Relaxed surfaces of Zr2GeN (P63/mmc)

Miller indices refer to the conventional cell with roughly a = 3.3 Å, c = 13.7 Å. A slab's termination, or an adsorbate's site, needn't be the most stable one. Unless it was free, the lattice is the bulk crystal's, which may come from another functional.

A (10-10) slab (6 Ge, 6 N and 12 Zr atoms), relaxed in r2SCAN with the first 8 atoms held:
24
Lattice="3.2896 0 0 0 13.5362 0 0 0 24.4961" pbc="T T F"
Zr 1.645 1.257 11.298
Zr 1.645 5.511 11.298
Ge 1.645 10.152 11.298
N 0 0 12.248
N 0 6.768 12.248
Ge 1.645 3.384 13.198
Zr 1.645 8.025 13.198
Zr 1.645 12.279 13.198
Ge 1.645 3.384 7.628
Zr 0 1.263 8.561
Zr 0 5.505 8.561
N 1.645 6.821 9.333
N 1.645 13.483 9.333
Ge 0 3.384 10.278
Zr 0 7.975 10.349
Zr 0 12.329 10.349
Zr 0 1.207 14.147
Zr 0 5.561 14.147
Ge 0 10.152 14.218
N 1.645 0.053 15.163
N 1.645 6.715 15.163
Zr 0 8.031 15.935
Zr 0 12.273 15.935
Ge 1.645 10.152 16.868

A (10-10) slab with H added as an adsorbate (12 Ge, 1 H, 12 N and 24 Zr atoms), relaxed in r2SCAN with the first 32 atoms held:
49
Lattice="6.5791 0 0 0 13.5362 0 0 0 24.4961" pbc="T T F"
Ge 1.645 3.384 6.378
Ge 4.934 3.384 6.378
Zr 0 1.263 7.311
Zr 3.29 1.263 7.311
Zr 0 5.505 7.311
Zr 3.29 5.505 7.311
N 1.645 6.821 8.083
N 4.934 6.821 8.083
N 1.645 13.483 8.083
N 4.934 13.483 8.083
Ge 0 3.384 9.028
Ge 3.29 3.384 9.028
Zr 0 7.975 9.099
Zr 3.29 7.975 9.099
Zr 0 12.329 9.099
Zr 3.29 12.329 9.099
Zr 1.645 1.257 10.048
Zr 4.934 1.257 10.048
Zr 1.645 5.511 10.048
Zr 4.934 5.511 10.048
Ge 1.645 10.152 10.048
Ge 4.934 10.152 10.048
N 0 0 10.998
N 3.29 0 10.998
N 0 6.768 10.998
N 3.29 6.768 10.998
Ge 1.645 3.384 11.948
Ge 4.934 3.384 11.948
Zr 1.645 8.025 11.948
Zr 4.934 8.025 11.948
Zr 1.645 12.279 11.948
Zr 4.934 12.279 11.948
Zr 3.292 1.236 12.876
Zr 6.577 1.236 12.876
Zr 0.005 5.549 12.871
Zr 3.285 5.549 12.871
Ge 0.022 10.116 13.041
Ge 3.268 10.116 13.041
N 4.934 6.674 13.792
N 1.645 0.097 13.901
N 4.934 0.089 13.904
N 1.645 6.723 13.925
Zr 0.011 12.336 14.653
Zr 3.278 12.336 14.653
Zr 3.365 7.933 14.808
Zr 6.504 7.933 14.808
Ge 4.934 10.218 15.423
Ge 1.645 10.134 15.559
H 4.934 7.5 16.118

A (10-10) slab with H added as an adsorbate (12 Ge, 1 H, 12 N and 24 Zr atoms), relaxed in r2SCAN with the first 32 atoms held:
49
Lattice="6.5791 0 0 0 13.5362 0 0 0 24.4961" pbc="T T F"
Ge 1.645 3.384 6.378
Ge 4.934 3.384 6.378
Zr 0 1.263 7.311
Zr 3.29 1.263 7.311
Zr 0 5.505 7.311
Zr 3.29 5.505 7.311
N 1.645 6.821 8.083
N 4.934 6.821 8.083
N 1.645 13.483 8.083
N 4.934 13.483 8.083
Ge 0 3.384 9.028
Ge 3.29 3.384 9.028
Zr 0 7.975 9.099
Zr 3.29 7.975 9.099
Zr 0 12.329 9.099
Zr 3.29 12.329 9.099
Zr 1.645 1.257 10.048
Zr 4.934 1.257 10.048
Zr 1.645 5.511 10.048
Zr 4.934 5.511 10.048
Ge 1.645 10.152 10.048
Ge 4.934 10.152 10.048
N 0 0 10.998
N 3.29 0 10.998
N 0 6.768 10.998
N 3.29 6.768 10.998
Ge 1.645 3.384 11.948
Ge 4.934 3.384 11.948
Zr 1.645 8.025 11.948
Zr 4.934 8.025 11.948
Zr 1.645 12.279 11.948
Zr 4.934 12.279 11.948
Zr 3.292 1.182 12.911
Zr 6.576 1.182 12.911
Zr 3.292 5.586 12.911
Zr 6.576 5.586 12.911
Ge 3.319 10.152 12.932
Ge 6.55 10.152 12.932
N 4.934 0.012 13.936
N 1.645 6.77 13.91
N 4.934 6.756 13.936
N 1.645 13.534 13.91
Zr 0.009 8.1 14.682
Zr 3.281 8.1 14.682
Zr 0.009 12.204 14.682
Zr 3.281 12.204 14.682
Ge 4.934 10.152 15.62
Ge 1.645 10.152 16.107
H 1.645 10.152 17.663

A (10-10) slab with OH added as an adsorbate (12 Ge, 1 H, 12 N, 1 O and 24 Zr atoms), relaxed in r2SCAN with the first 32 atoms held:
50
Lattice="6.5791 0 0 0 13.5362 0 0 0 24.4961" pbc="T T F"
Ge 1.645 3.384 6.378
Ge 4.934 3.384 6.378
Zr 0 1.263 7.311
Zr 3.29 1.263 7.311
Zr 0 5.505 7.311
Zr 3.29 5.505 7.311
N 1.645 6.821 8.083
N 4.934 6.821 8.083
N 1.645 13.483 8.083
N 4.934 13.483 8.083
Ge 0 3.384 9.028
Ge 3.29 3.384 9.028
Zr 0 7.975 9.099
Zr 3.29 7.975 9.099
Zr 0 12.329 9.099
Zr 3.29 12.329 9.099
Zr 1.645 1.257 10.048
Zr 4.934 1.257 10.048
Zr 1.645 5.511 10.048
Zr 4.934 5.511 10.048
Ge 1.645 10.152 10.048
Ge 4.934 10.152 10.048
N 0 0 10.998
N 3.29 0 10.998
N 0 6.768 10.998
N 3.29 6.768 10.998
Ge 1.645 3.384 11.948
Ge 4.934 3.384 11.948
Zr 1.645 8.025 11.948
Zr 4.934 8.025 11.948
Zr 1.645 12.279 11.948
Zr 4.934 12.279 11.948
Zr 6.576 5.528 12.844
Zr 3.296 1.216 12.89
Zr 0.001 1.256 12.851
Zr 3.268 5.558 12.879
Ge 3.269 10.107 12.959
Ge 0.077 10.113 13.14
N 4.91 6.669 13.76
N 1.681 0.091 13.897
N 4.911 0.087 13.902
N 1.64 6.73 13.933
Zr 3.276 12.212 14.624
Zr 0.01 12.457 14.668
Zr 3.318 8.009 14.794
Zr 6.456 7.799 14.856
Ge 5.205 10.24 15.486
Ge 1.353 10.133 15.617
O 4.812 7.235 16.278
H 4.828 7.707 17.118

A (10-10) slab with OH added as an adsorbate (12 Ge, 1 H, 12 N, 1 O and 24 Zr atoms), relaxed in r2SCAN with the first 32 atoms held:
50
Lattice="6.5791 0 0 0 13.5362 0 0 0 24.4961" pbc="T T F"
Ge 1.645 3.384 6.378
Ge 4.934 3.384 6.378
Zr 0 1.263 7.311
Zr 3.29 1.263 7.311
Zr 0 5.505 7.311
Zr 3.29 5.505 7.311
N 1.645 6.821 8.083
N 4.934 6.821 8.083
N 1.645 13.483 8.083
N 4.934 13.483 8.083
Ge 0 3.384 9.028
Ge 3.29 3.384 9.028
Zr 0 7.975 9.099
Zr 3.29 7.975 9.099
Zr 0 12.329 9.099
Zr 3.29 12.329 9.099
Zr 1.645 1.257 10.048
Zr 4.934 1.257 10.048
Zr 1.645 5.511 10.048
Zr 4.934 5.511 10.048
Ge 1.645 10.152 10.048
Ge 4.934 10.152 10.048
N 0 0 10.998
N 3.29 0 10.998
N 0 6.768 10.998
N 3.29 6.768 10.998
Ge 1.645 3.384 11.948
Ge 4.934 3.384 11.948
Zr 1.645 8.025 11.948
Zr 4.934 8.025 11.948
Zr 1.645 12.279 11.948
Zr 4.934 12.279 11.948
Zr 0 1.239 12.86
Zr 3.29 1.196 12.904
Zr 0 5.539 12.857
Zr 3.29 5.574 12.899
Ge 3.29 10.141 12.851
Ge 0.001 10.094 13.174
N 1.674 0.062 13.907
N 4.905 0.061 13.907
N 1.65 6.731 13.876
N 4.929 6.731 13.876
Zr 3.289 8.149 14.603
Zr 3.289 12.158 14.632
Zr 0 12.427 14.678
Zr 0 7.667 15.028
Ge 1.335 10.141 15.58
Ge 5.244 10.141 15.58
O 6.577 6.704 16.726
H 6.573 6.674 17.68
